Relaxed structures from a DFT study of Hf(OiPr)4 adsorbed on bare Cu2O(111)

They can include metastable forms and reference structures, such as a clean host or a free molecule. Learned potentials proposed many of the starting structures, and made any amorphous part.

A slab (C12Cu64H28HfO36), relaxed in r2SCAN+rVV10 with the first 48 atoms held:
141
Lattice="11.9648 0 0 -5.9824 10.3618 0 0 0 33" pbc="T T F"
O 3.5 1.739 5
O 9.482 1.739 5
O 0.509 6.92 5
O 6.491 6.92 5
Cu -1.04 2.603 5.627
Cu 4.942 2.603 5.627
Cu -4.031 7.784 5.627
Cu 1.951 7.784 5.627
Cu 3.378 0.077 5.687
Cu 9.361 0.077 5.687
Cu 2.124 2.662 5.716
Cu 8.107 2.662 5.716
Cu 0.387 5.258 5.687
Cu 6.369 5.258 5.687
Cu -0.867 7.843 5.716
Cu 5.116 7.843 5.716
O 0.505 3.472 6.111
O 6.487 3.472 6.111
O -2.486 8.653 6.111
O 3.496 8.653 6.111
Cu -2.011 4.684 6.224
Cu 3.971 4.684 6.224
Cu -5.002 9.865 6.224
Cu 0.98 9.865 6.224
O -0.15 0.395 7.472
O 5.833 0.395 7.472
O -3.141 5.576 7.472
O 2.841 5.576 7.472
Cu 0.05 3.676 7.914
Cu 6.032 3.676 7.914
Cu -2.941 8.857 7.914
Cu 3.041 8.857 7.914
Cu 1.334 1.229 8.211
Cu 4.325 1.218 8.158
Cu 7.316 1.229 8.211
Cu 10.307 1.218 8.158
Cu -1.658 6.41 8.211
Cu 1.334 6.399 8.158
Cu 4.325 6.41 8.211
Cu 7.316 6.399 8.158
Cu 2.772 3.872 8.253
Cu 8.754 3.872 8.253
Cu -0.219 9.053 8.253
Cu 5.763 9.053 8.253
O 2.842 2.11 8.836
O 8.824 2.11 8.836
O -0.149 7.291 8.836
O 5.833 7.291 8.836
O 5.621 3.829 9.702
O -0.235 3.866 9.742
O -3.241 9.017 9.745
O 2.885 9.072 9.743
Cu 5.774 2.076 10.294
Cu 7.125 4.648 10.386
Cu -1.787 4.674 10.358
Cu 1.247 4.735 10.448
Cu 4.184 4.795 10.367
Cu -3.288 7.27 10.363
Cu -1.721 9.852 10.401
Cu 1.391 9.902 10.443
Cu -0.16 2.174 10.498
Cu 2.841 7.378 10.487
Cu -4.681 9.946 10.453
Cu 4.353 9.953 10.451
Cu 2.729 2.062 10.711
Cu 8.713 2.211 10.661
Cu 5.812 7.14 10.663
Cu -0.028 7.37 10.663
O 5.805 0.352 10.98
O 8.625 5.515 10.956
O 2.723 5.647 11.127
O -0.168 0.456 11.178
Cu 4.484 3.094 12.08
O 8.603 2.357 12.491
O 5.858 7.005 12.501
O 0.075 7.444 12.503
O 2.79 2.089 12.62
Cu -2.516 5.862 12.612
Cu 2.763 0.197 12.729
Cu 1.165 3.033 12.722
Cu 8.844 0.548 12.768
Cu 5.473 0.621 12.761
Cu -1.817 3.304 12.826
Cu -4.546 7.926 12.835
Cu -1.606 8.13 12.836
Cu 4.486 8.211 12.787
Cu 1.651 8.378 12.762
Cu 2.818 5.199 12.91
Cu -0.121 5.637 12.863
Cu 6.942 2.946 12.989
Cu 5.583 5.253 12.991
Cu -5.798 10.264 12.957
O -0.25 3.932 13.436
O -3.137 8.871 13.431
O 3.125 9.235 13.375
O 5.39 3.575 13.758
H -0.335 1.074 14.421
O 4.929 0.846 14.53
O 2.914 4.562 14.657
Hf 3.785 2.615 14.836
H -0.662 9.203 14.769
H -5.244 9.943 14.761
H 1.281 6.792 14.91
H 3.717 7.163 15.047
H 7.4 0.117 15.171
C 0.12 0.406 15.186
O 2.124 1.732 15.375
C -0.697 10.106 15.401
H 0.542 5.314 15.568
C 1.319 6.062 15.729
H 5.278 10.304 15.73
H -0.123 3.071 15.823
C 2.69 5.42 15.795
H 4.777 5.988 15.856
C 3.793 6.459 15.885
H 6.59 4.555 16.015
H -2.717 9.671 15.975
C 0.684 10.35 15.973
C 1.019 1.271 16.082
C -1.764 9.894 16.454
H 6.662 0.885 16.595
C 0.227 2.442 16.646
O 4.508 3.007 16.564
H 7.215 3.033 16.648
H 0.999 9.5 16.583
H 2.733 4.766 16.674
H 1.11 6.597 16.66
H 3.706 7.033 16.812
H 1.37 0.633 16.909
C 6.694 3.954 16.921
H 4.111 0.418 17.084
H -1.485 9.048 17.088
H -0.635 2.094 17.221
H 0.864 3.04 17.301
C 5.33 3.638 17.518
H 7.309 4.503 17.637
H 4.844 4.585 17.798
H 5.924 1.824 18.529
C 5.428 2.769 18.761
H 4.432 2.547 19.148
H 6 3.275 19.54

A slab (C12Cu64H28HfO36), relaxed in r2SCAN+rVV10 with the first 48 atoms held:
141
Lattice="11.9648 0 0 -5.9824 10.3618 0 0 0 33" pbc="T T F"
O 3.5 1.739 5
O 9.482 1.739 5
O 0.509 6.92 5
O 6.491 6.92 5
Cu -1.04 2.603 5.627
Cu 4.942 2.603 5.627
Cu -4.031 7.784 5.627
Cu 1.951 7.784 5.627
Cu 3.378 0.077 5.687
Cu 9.361 0.077 5.687
Cu 2.124 2.662 5.716
Cu 8.107 2.662 5.716
Cu 0.387 5.258 5.687
Cu 6.369 5.258 5.687
Cu -0.867 7.843 5.716
Cu 5.116 7.843 5.716
O 0.505 3.472 6.111
O 6.487 3.472 6.111
O -2.486 8.653 6.111
O 3.496 8.653 6.111
Cu -2.011 4.684 6.224
Cu 3.971 4.684 6.224
Cu -5.002 9.865 6.224
Cu 0.98 9.865 6.224
O -0.15 0.395 7.472
O 5.833 0.395 7.472
O -3.141 5.576 7.472
O 2.841 5.576 7.472
Cu 0.05 3.676 7.914
Cu 6.032 3.676 7.914
Cu -2.941 8.857 7.914
Cu 3.041 8.857 7.914
Cu 1.334 1.229 8.211
Cu 4.325 1.218 8.158
Cu 7.316 1.229 8.211
Cu 10.307 1.218 8.158
Cu -1.658 6.41 8.211
Cu 1.334 6.399 8.158
Cu 4.325 6.41 8.211
Cu 7.316 6.399 8.158
Cu 2.772 3.872 8.253
Cu 8.754 3.872 8.253
Cu -0.219 9.053 8.253
Cu 5.763 9.053 8.253
O 2.842 2.11 8.836
O 8.824 2.11 8.836
O -0.149 7.291 8.836
O 5.833 7.291 8.836
O 5.708 3.889 9.742
O -3.339 8.976 9.728
O 2.707 9.066 9.734
O -0.077 3.863 9.76
Cu 5.693 2.115 10.309
Cu -3.187 7.226 10.329
Cu -0.17 2.138 10.439
Cu -1.588 4.688 10.439
Cu 7.264 4.684 10.363
Cu -1.86 9.848 10.425
Cu 1.181 9.886 10.396
Cu 1.381 4.779 10.471
Cu 4.275 4.793 10.507
Cu 2.726 7.382 10.524
Cu -4.784 9.881 10.454
Cu 4.191 9.926 10.454
Cu 2.97 2.042 10.65
Cu 8.776 2.24 10.659
Cu -0.318 7.345 10.66
Cu 5.608 7.395 10.655
O 5.631 0.372 10.997
O -3.149 5.48 10.995
O 11.685 0.414 11.128
O 2.818 5.675 11.256
O 3.072 2.052 12.481
O 8.764 2.436 12.491
Cu 1.465 3.007 12.464
O -0.517 7.392 12.488
O 5.348 7.531 12.48
Cu 6.15 1.184 12.626
Cu 8.034 6.199 12.555
Cu -1.529 3.151 12.691
Cu -0.203 5.589 12.704
Cu 2.703 0.273 12.823
Cu 0.983 8.427 12.813
Cu 3.809 8.485 12.811
Cu 8.534 0.657 12.906
Cu -0.081 0.898 12.898
Cu 4.534 3.095 12.909
Cu 5.64 5.765 12.931
Cu -2.165 8.133 12.872
Cu 7.242 3.327 13.002
Cu 6.938 8.289 12.993
Cu 2.476 5.424 13.06
O 0.038 3.865 13.353
O 2.381 9.341 13.508
O -3.535 9.035 13.636
O 5.796 4.139 13.688
O -0.051 1.416 14.71
O 1.983 5.005 14.824
H 5.14 9.881 14.818
H -2.628 4.889 14.876
H -1.429 6.191 15.02
H 4.064 6.803 14.966
H 3.696 0.784 15.212
Hf 0.752 3.314 15.259
H 1.759 7.696 15.279
H 4.597 2.313 15.361
C 11.406 0.317 15.522
H 9.42 1.152 15.547
H 4.519 5.2 15.581
C -2.202 5.635 15.56
C 3.931 6.094 15.795
H -2.993 6.336 15.837
C 4.199 1.456 15.915
H -4.566 9.894 15.874
C 2.462 5.769 15.957
C 1.616 7.017 16.125
H 0.558 6.761 16.197
C 10.162 0.767 16.253
H 5.04 0.917 16.359
O 2.115 2.558 16.393
O -0.56 4.085 16.411
C -5.464 10.145 16.442
H 4.319 6.567 16.701
C -1.623 4.944 16.785
H 2.337 5.123 16.836
H 3.732 10.288 16.788
H 8.811 3.429 16.877
H 6.139 9.24 16.937
H 10.405 1.553 16.972
C 3.229 1.933 16.983
H 1.903 7.549 17.036
H 0.768 0.521 17.206
H 4.315 3.74 17.44
H 2.862 1.057 17.537
C 9.283 4.159 17.539
H -1.199 5.704 17.456
H 8.51 4.833 17.913
C 3.894 2.882 17.968
H 9.725 3.632 18.386
H 4.703 2.376 18.499
H 3.17 3.242 18.701

A slab (C12Cu64H28HfO36), relaxed in r2SCAN+rVV10 with the first 48 atoms held:
141
Lattice="11.9648 0 0 -5.9824 10.3618 0 0 0 33" pbc="T T F"
O 3.5 1.739 5
O 9.482 1.739 5
O 0.509 6.92 5
O 6.491 6.92 5
Cu -1.04 2.603 5.627
Cu 4.942 2.603 5.627
Cu -4.031 7.784 5.627
Cu 1.951 7.784 5.627
Cu 3.378 0.077 5.687
Cu 9.361 0.077 5.687
Cu 2.124 2.662 5.716
Cu 8.107 2.662 5.716
Cu 0.387 5.258 5.687
Cu 6.369 5.258 5.687
Cu -0.867 7.843 5.716
Cu 5.116 7.843 5.716
O 0.505 3.472 6.111
O 6.487 3.472 6.111
O -2.486 8.653 6.111
O 3.496 8.653 6.111
Cu -2.011 4.684 6.224
Cu 3.971 4.684 6.224
Cu -5.002 9.865 6.224
Cu 0.98 9.865 6.224
O -0.15 0.395 7.472
O 5.833 0.395 7.472
O -3.141 5.576 7.472
O 2.841 5.576 7.472
Cu 0.05 3.676 7.914
Cu 6.032 3.676 7.914
Cu -2.941 8.857 7.914
Cu 3.041 8.857 7.914
Cu 1.334 1.229 8.211
Cu 4.325 1.218 8.158
Cu 7.316 1.229 8.211
Cu 10.307 1.218 8.158
Cu -1.658 6.41 8.211
Cu 1.334 6.399 8.158
Cu 4.325 6.41 8.211
Cu 7.316 6.399 8.158
Cu 2.772 3.872 8.253
Cu 8.754 3.872 8.253
Cu -0.219 9.053 8.253
Cu 5.763 9.053 8.253
O 2.842 2.11 8.836
O 8.824 2.11 8.836
O -0.149 7.291 8.836
O 5.833 7.291 8.836
O -0.29 3.658 9.745
O 5.781 3.914 9.741
O -3.261 9.13 9.728
O 2.759 8.914 9.756
Cu -1.718 4.678 10.34
Cu -1.737 9.991 10.343
Cu 5.787 2.2 10.43
Cu 7.286 4.799 10.369
Cu 2.727 7.169 10.393
Cu -3.209 7.412 10.417
Cu 1.283 9.863 10.354
Cu -0.279 1.969 10.534
Cu 1.195 4.513 10.462
Cu 4.248 4.66 10.454
Cu 4.245 9.759 10.503
Cu -0.284 7.031 10.646
Cu -4.751 9.878 10.558
Cu 8.686 1.915 10.652
Cu 2.823 2.083 10.667
Cu 5.938 7.245 10.657
O 5.797 0.446 10.975
O -3.154 5.666 10.989
O 2.685 5.438 11.075
O 11.667 0.272 11.308
Cu 4.21 7.914 12.433
O 8.516 1.65 12.472
O 2.858 2.072 12.502
Cu 8.784 4.59 12.548
O -0.418 6.761 12.471
O 5.96 7.214 12.491
Cu -0.27 9.774 12.546
Cu 3.04 0.262 12.84
Cu 1.17 2.786 12.754
Cu 4.398 3.013 12.848
Cu 5.971 5.402 12.839
Cu -4.468 8.182 12.805
Cu 2.481 10.195 12.763
Cu 10.068 2.54 12.928
Cu -0.54 4.967 12.884
Cu 2.904 5.653 12.886
Cu 1.102 7.714 12.874
Cu 7.177 2.801 12.953
Cu -1.736 7.927 12.963
Cu 5.214 10.249 13.062
O 2.682 8.484 13.436
O -0.382 3.298 13.539
O 5.839 3.78 13.619
O -3.038 8.982 13.581
O 2.911 6.047 14.718
H 0.866 1.095 14.831
H 2.223 4.11 14.784
O 4.729 9.729 14.806
H 0.271 9.695 15.011
H 6.846 5.668 15.21
H 7.511 0.559 15.28
Hf 3.613 7.973 15.274
H 10.573 2.043 15.414
H 7.552 7.291 15.396
H -4.639 9.841 15.395
C 2.477 4.901 15.505
H 0.447 5.618 15.584
C 0.785 0.379 15.661
H 4.504 4.235 15.8
C 0.73 10.352 15.764
C 11.293 0.075 15.935
C 7.241 6.388 15.932
H 5.949 0.694 16.105
C 10.486 1.324 16.233
C 1.224 5.27 16.269
H 9.435 1.079 16.389
C 3.6 4.405 16.39
H 8.125 5.948 16.402
O 5.048 7.281 16.359
H 1.252 0.837 16.537
O 2.32 8.681 16.486
H 0.838 4.399 16.803
H -0.27 8.015 16.803
H 5.244 9.754 16.79
H 3.307 3.463 16.86
C 1.264 9.52 16.919
H 1.437 6.062 16.992
C 6.188 6.728 16.973
H 10.864 1.803 17.14
H 3.818 5.131 17.175
H 5.876 5.798 17.469
H -4.845 8.585 17.566
C 0.17 8.678 17.551
H 1.683 10.194 17.679
H -0.619 9.319 17.948
C 6.723 7.681 18.032
H 0.571 8.073 18.365
H 7.528 7.207 18.596
H 5.931 7.963 18.729

A slab (C12Cu64H28HfO36), relaxed in r2SCAN+rVV10 with the first 48 atoms held:
141
Lattice="11.9648 0 0 -5.9824 10.3618 0 0 0 33" pbc="T T F"
O 3.5 1.739 5
O 9.482 1.739 5
O 0.509 6.92 5
O 6.491 6.92 5
Cu -1.04 2.603 5.627
Cu 4.942 2.603 5.627
Cu -4.031 7.784 5.627
Cu 1.951 7.784 5.627
Cu 3.378 0.077 5.687
Cu 9.361 0.077 5.687
Cu 2.124 2.662 5.716
Cu 8.107 2.662 5.716
Cu 0.387 5.258 5.687
Cu 6.369 5.258 5.687
Cu -0.867 7.843 5.716
Cu 5.116 7.843 5.716
O 0.505 3.472 6.111
O 6.487 3.472 6.111
O -2.486 8.653 6.111
O 3.496 8.653 6.111
Cu -2.011 4.684 6.224
Cu 3.971 4.684 6.224
Cu -5.002 9.865 6.224
Cu 0.98 9.865 6.224
O -0.15 0.395 7.472
O 5.833 0.395 7.472
O -3.141 5.576 7.472
O 2.841 5.576 7.472
Cu 0.05 3.676 7.914
Cu 6.032 3.676 7.914
Cu -2.941 8.857 7.914
Cu 3.041 8.857 7.914
Cu 1.334 1.229 8.211
Cu 4.325 1.218 8.158
Cu 7.316 1.229 8.211
Cu 10.307 1.218 8.158
Cu -1.658 6.41 8.211
Cu 1.334 6.399 8.158
Cu 4.325 6.41 8.211
Cu 7.316 6.399 8.158
Cu 2.772 3.872 8.253
Cu 8.754 3.872 8.253
Cu -0.219 9.053 8.253
Cu 5.763 9.053 8.253
O 2.842 2.11 8.836
O 8.824 2.11 8.836
O -0.149 7.291 8.836
O 5.833 7.291 8.836
O 5.683 3.955 9.722
O -3.252 9.014 9.748
O 2.641 9.011 9.723
O -0.151 3.751 9.758
Cu 7.272 4.699 10.329
Cu -1.743 9.95 10.312
Cu -0.229 2.022 10.423
Cu -1.641 4.607 10.438
Cu -3.178 7.263 10.352
Cu -4.761 9.832 10.448
Cu 4.132 9.857 10.447
Cu 1.203 9.972 10.396
Cu 5.699 2.252 10.458
Cu 1.29 4.679 10.479
Cu 4.209 4.788 10.488
Cu 2.653 7.321 10.497
Cu 2.94 1.988 10.653
Cu 8.669 2.171 10.66
Cu -0.357 7.148 10.652
Cu 5.593 7.404 10.654
O 5.703 0.506 11.048
O -3.142 5.513 10.972
O 11.658 0.297 11.107
O 2.715 5.614 11.231
Cu 1.317 2.84 12.376
O 2.954 1.893 12.489
O 8.535 2.289 12.49
Cu 7.883 5.953 12.545
O -0.582 7.01 12.482
O 5.341 7.583 12.478
Cu -0.788 9.956 12.637
Cu 8.342 0.474 12.775
Cu 10.245 2.882 12.778
Cu 4.337 3.089 12.78
Cu 7.084 3.373 12.848
Cu -0.318 5.217 12.77
Cu 0.843 8.129 12.838
Cu 3.716 8.398 12.768
Cu 2.757 0.099 12.915
Cu -0.081 0.615 12.906
Cu 5.512 5.807 12.927
Cu 2.361 5.251 13.013
Cu -2.092 7.925 13.008
Cu 7 8.204 12.98
O -0.117 3.504 13.449
O 2.204 9.152 13.409
O 5.606 4.132 13.55
O -3.46 8.85 13.722
O 0.151 1.013 14.725
H 4.295 0.704 14.757
O 1.872 4.807 14.763
H 3.735 6.829 14.946
H 5.946 9.35 15.032
H 9.667 0.014 15.07
Hf 0.902 2.938 15.199
H -1.947 4.98 15.206
H 1.376 7.485 15.224
H 4.382 3.095 15.41
H 9.244 3.443 15.632
H 4.358 5.303 15.612
C 5.779 10.274 15.606
C 4.569 0.999 15.78
H 5.66 1.033 15.841
C 3.658 6.122 15.783
C 2.232 5.623 15.9
C 10.295 0.025 15.964
O 2.569 2.335 15.968
C -2.383 4.407 16.03
H 0.216 6.393 16.011
C 1.242 6.765 16.038
C 3.972 2.357 16.117
H 8.708 4.951 16.397
H 4.199 0.226 16.458
H 10.119 0.956 16.508
H -4.236 10.175 16.516
O -0.23 3.505 16.635
H 4.007 9.55 16.597
H 3.95 6.654 16.692
H 2.155 4.971 16.782
C -5.28 10.249 16.818
H 1.396 7.297 16.981
C -1.364 4.191 17.137
H 0.574 0.791 17.422
H 6.433 9.388 17.44
C 4.326 2.781 17.533
H -1.014 5.169 17.497
H 5.409 2.834 17.658
H 3.905 3.762 17.759
H 9.628 2.463 17.992
H 3.926 2.061 18.252
C -1.939 3.426 18.316
H 9.216 3.994 18.778
H -1.167 3.247 19.065

The free adsorbate (C12H28HfO4), relaxed in r2SCAN+rVV10:
45
C12H28HfO4
Hf -0.278 0.151 0.428
C -4.122 -0.114 0.891
C -3.157 -1.276 1.064
C -3.341 -2.336 -0.01
O -1.834 -0.804 1.039
H -5.158 -0.454 0.947
H -3.963 0.358 -0.082
H -3.959 0.636 1.666
H -3.327 -1.736 2.048
H -3.182 -1.895 -0.998
H -4.348 -2.756 0.023
H -2.621 -3.144 0.126
C 0.421 3.622 -1.351
C -0.901 2.877 -1.253
C -1.321 2.282 -2.588
O -0.797 1.857 -0.291
H 0.705 4.02 -0.376
H 0.352 4.451 -2.059
H 1.206 2.941 -1.69
H -1.678 3.576 -0.913
H -2.268 1.751 -2.486
H -0.563 1.574 -2.931
H -1.439 3.06 -3.345
C 2.734 -1.814 -1.284
C 1.282 -1.782 -1.735
C 0.611 -3.139 -1.605
O 0.575 -0.831 -0.98
H 2.789 -2.122 -0.237
H 3.183 -0.825 -1.377
H 3.314 -2.518 -1.884
H 1.244 -1.465 -2.787
H 0.64 -3.471 -0.564
H -0.433 -3.078 -1.916
H 1.115 -3.885 -2.222
C 3.008 1.575 1.925
C 2.023 0.73 2.717
C 2.668 -0.531 3.268
O 0.933 0.383 1.904
H 2.514 2.464 1.528
H 3.401 0.995 1.086
H 3.845 1.893 2.549
H 1.638 1.326 3.557
H 1.934 -1.128 3.81
H 3.488 -0.285 3.946
H 3.066 -1.133 2.447

A slab (C12Cu64H28HfO36), relaxed in r2SCAN+rVV10 with the first 48 atoms held:
141
Lattice="11.9648 0 0 -5.9824 10.3618 0 0 0 33" pbc="T T F"
O 3.5 1.739 5
O 9.482 1.739 5
O 0.509 6.92 5
O 6.491 6.92 5
Cu -1.04 2.603 5.627
Cu 4.942 2.603 5.627
Cu -4.031 7.784 5.627
Cu 1.951 7.784 5.627
Cu 3.378 0.077 5.687
Cu 9.361 0.077 5.687
Cu 2.124 2.662 5.716
Cu 8.107 2.662 5.716
Cu 0.387 5.258 5.687
Cu 6.369 5.258 5.687
Cu -0.867 7.843 5.716
Cu 5.116 7.843 5.716
O 0.505 3.472 6.111
O 6.487 3.472 6.111
O -2.486 8.653 6.111
O 3.496 8.653 6.111
Cu -2.011 4.684 6.224
Cu 3.971 4.684 6.224
Cu -5.002 9.865 6.224
Cu 0.98 9.865 6.224
O -0.15 0.395 7.472
O 5.833 0.395 7.472
O -3.141 5.576 7.472
O 2.841 5.576 7.472
Cu 0.05 3.676 7.914
Cu 6.032 3.676 7.914
Cu -2.941 8.857 7.914
Cu 3.041 8.857 7.914
Cu 1.334 1.229 8.211
Cu 4.325 1.218 8.158
Cu 7.316 1.229 8.211
Cu 10.307 1.218 8.158
Cu -1.658 6.41 8.211
Cu 1.334 6.399 8.158
Cu 4.325 6.41 8.211
Cu 7.316 6.399 8.158
Cu 2.772 3.872 8.253
Cu 8.754 3.872 8.253
Cu -0.219 9.053 8.253
Cu 5.763 9.053 8.253
O 2.842 2.11 8.836
O 8.824 2.11 8.836
O -0.149 7.291 8.836
O 5.833 7.291 8.836
O 5.662 3.72 9.737
O 2.802 9.182 9.737
O -0.205 3.8 9.761
O -3.197 8.964 9.751
Cu -1.754 4.664 10.314
Cu 4.24 4.749 10.343
Cu 7.158 4.578 10.43
Cu 1.278 4.749 10.351
Cu -3.258 7.222 10.391
Cu 2.81 7.453 10.413
Cu 4.34 9.963 10.445
Cu 5.708 2.028 10.508
Cu -0.15 2.101 10.509
Cu -4.671 9.819 10.497
Cu -1.708 9.794 10.503
Cu 1.273 9.938 10.477
Cu 8.831 2.308 10.646
Cu 2.765 1.89 10.654
Cu 5.785 7.14 10.656
Cu -0.059 7.201 10.659
O 8.669 5.473 11.004
O 2.755 5.698 10.964
O 5.734 0.319 11.249
O -0.134 0.383 11.218
Cu 8.866 0.575 12.485
O 2.684 1.66 12.482
O 8.855 2.435 12.481
Cu 2.848 4.665 12.543
O 5.704 7.003 12.485
O 0.107 7.115 12.494
Cu -2.304 5.504 12.622
Cu 1.548 8.222 12.69
Cu 4.296 8.169 12.66
Cu 7.119 2.995 12.778
Cu 5.502 5.202 12.82
Cu 7.351 7.792 12.772
Cu -3.19 10.21 12.786
Cu 4.152 2.669 12.926
Cu -1.551 7.829 12.856
Cu 6.201 0.181 13.039
Cu 11.539 0.175 13.035
Cu 1.329 2.791 13
Cu -1.501 3.168 12.996
Cu 0.097 5.37 13.063
O 2.944 9.256 13.316
O -3.1 8.527 13.428
O 5.577 3.554 13.544
O 0.02 3.734 13.8
O 0.856 10.285 14.788
O 4.988 10.263 14.799
H 4.045 6.691 14.862
H 1.583 0.827 14.985
H 4.444 1.235 15.097
H 7.864 3.401 15.129
H -4.746 8.725 15.23
H -1.61 9.124 15.237
Hf 2.912 10.06 15.244
H 1.653 7.138 15.404
H 3.237 5.27 15.54
H 10.234 2.762 15.583
H 0.428 1.988 15.677
C 0.91 1.022 15.831
H 5.796 2.159 15.77
C 3.577 6.285 15.766
C 5.166 1.283 15.922
C 5.882 10.261 15.942
C 5.981 0.01 15.958
H 8.727 4.647 16.046
H -0.272 8.226 15.98
C -0.873 9.134 16.045
C 8.343 3.624 16.088
H 5.794 8.114 16.107
C 6.544 8.905 16.073
C 2.413 7.155 16.205
O 8.983 1.314 16.313
C 9.468 2.643 16.368
O 2.845 8.505 16.384
H 4.338 6.228 16.548
H 1.521 1.072 16.735
H 6.654 0.045 16.827
H 11.23 0.08 16.822
H 4.603 1.399 16.851
H 7.582 3.568 16.869
H -4.832 8.86 16.992
H -1.414 9.121 16.994
H 1.402 5.645 17.363
C 1.783 6.661 17.492
C 10.114 2.894 17.72
H -1.448 3.908 17.768
H 0.959 7.308 17.794
H -1.036 2.192 17.899
H 2.527 6.658 18.292
H 9.373 2.774 18.514

A slab (C12Cu64H28HfO36), relaxed in r2SCAN+rVV10 with the first 48 atoms held:
141
Lattice="11.9648 0 0 -5.9824 10.3618 0 0 0 33" pbc="T T F"
O 3.5 1.739 5
O 9.482 1.739 5
O 0.509 6.92 5
O 6.491 6.92 5
Cu -1.04 2.603 5.627
Cu 4.942 2.603 5.627
Cu -4.031 7.784 5.627
Cu 1.951 7.784 5.627
Cu 3.378 0.077 5.687
Cu 9.361 0.077 5.687
Cu 2.124 2.662 5.716
Cu 8.107 2.662 5.716
Cu 0.387 5.258 5.687
Cu 6.369 5.258 5.687
Cu -0.867 7.843 5.716
Cu 5.116 7.843 5.716
O 0.505 3.472 6.111
O 6.487 3.472 6.111
O -2.486 8.653 6.111
O 3.496 8.653 6.111
Cu -2.011 4.684 6.224
Cu 3.971 4.684 6.224
Cu -5.002 9.865 6.224
Cu 0.98 9.865 6.224
O -0.15 0.395 7.472
O 5.833 0.395 7.472
O -3.141 5.576 7.472
O 2.841 5.576 7.472
Cu 0.05 3.676 7.914
Cu 6.032 3.676 7.914
Cu -2.941 8.857 7.914
Cu 3.041 8.857 7.914
Cu 1.334 1.229 8.211
Cu 4.325 1.218 8.158
Cu 7.316 1.229 8.211
Cu 10.307 1.218 8.158
Cu -1.658 6.41 8.211
Cu 1.334 6.399 8.158
Cu 4.325 6.41 8.211
Cu 7.316 6.399 8.158
Cu 2.772 3.872 8.253
Cu 8.754 3.872 8.253
Cu -0.219 9.053 8.253
Cu 5.763 9.053 8.253
O 2.842 2.11 8.836
O 8.824 2.11 8.836
O -0.149 7.291 8.836
O 5.833 7.291 8.836
O -3.347 8.914 9.732
O 2.828 9.205 9.734
O -0.155 3.785 9.765
O 5.766 3.805 9.757
Cu 4.284 4.769 10.328
Cu 1.225 9.906 10.349
Cu 5.709 2.062 10.392
Cu 1.306 4.767 10.367
Cu -3.244 7.186 10.407
Cu 2.83 7.482 10.414
Cu -1.836 9.759 10.404
Cu 7.276 4.627 10.459
Cu -1.638 4.657 10.46
Cu -4.765 9.844 10.507
Cu 4.323 9.973 10.538
Cu -0.128 2.107 10.584
Cu 5.626 7.179 10.642
Cu 2.845 1.986 10.66
Cu 8.947 2.21 10.659
Cu -0.003 7.321 10.657
O 2.795 5.721 10.942
O 5.632 0.31 10.998
O 8.794 5.471 11.125
O -0.176 0.403 11.345
O 2.923 1.837 12.492
O 9.058 2.386 12.49
O 5.517 7.077 12.472
O 0.128 7.406 12.487
Cu 7.184 7.894 12.529
Cu 2.831 0.005 12.638
Cu 6.589 0.626 12.601
Cu 3.055 4.807 12.581
Cu -1.594 8.019 12.667
Cu -1.317 3.247 12.833
Cu 4.425 2.798 12.929
Cu 1.513 2.947 12.914
Cu 7.363 2.989 12.879
Cu 5.59 5.272 12.852
Cu 0.229 5.605 12.885
Cu -3.154 5.795 12.939
Cu 4.191 8.296 12.858
Cu 1.526 8.527 12.911
Cu 8.951 0.625 12.991
Cu -5.709 10.32 13.101
O -3.227 8.627 13.289
O 5.853 3.647 13.605
O 0.175 3.944 13.578
O 2.949 9.333 13.675
H -0.601 10.182 14.439
O -3.09 6.295 14.75
O -5.076 9.89 14.842
H 10.988 1.542 14.905
H 4.205 1.026 15.015
H -1.945 4.61 15.005
C 5.08 0.438 15.304
H 1.443 2.144 15.298
H 7.591 4.013 15.265
H 4.635 7.145 15.315
Hf -3.77 8.243 15.279
H 5.896 1.127 15.534
H 5.533 5.616 15.459
H 4.356 10.351 15.483
C -2.616 5.226 15.62
C 11.008 0.816 15.73
C 0.461 0.339 15.961
C 4.954 6.361 16.012
H 0.269 8.405 15.975
C 8.193 4.375 16.102
C 1.421 1.493 16.179
O -2.337 9.087 16.216
H 2.429 1.129 16.378
H 4.06 5.872 16.407
H -0.979 6.405 16.375
C -1.206 9.892 16.486
H 10.629 1.324 16.621
H 8.576 3.51 16.65
O 6.947 7.574 16.6
H 7.547 4.947 16.769
C -1.807 5.81 16.757
C -0.011 9.022 16.834
H -5.504 10.046 16.84
H 1.097 2.096 17.031
C 5.785 6.974 17.128
H 0.848 9.647 17.089
H 4.573 8.756 17.274
H 4.525 0.158 17.354
H -1.398 5.003 17.368
H -2.431 6.439 17.4
H -0.235 8.371 17.679
H 6.11 6.175 17.812
C 4.983 7.987 17.932
H 4.15 7.494 18.436
H 5.611 8.464 18.687
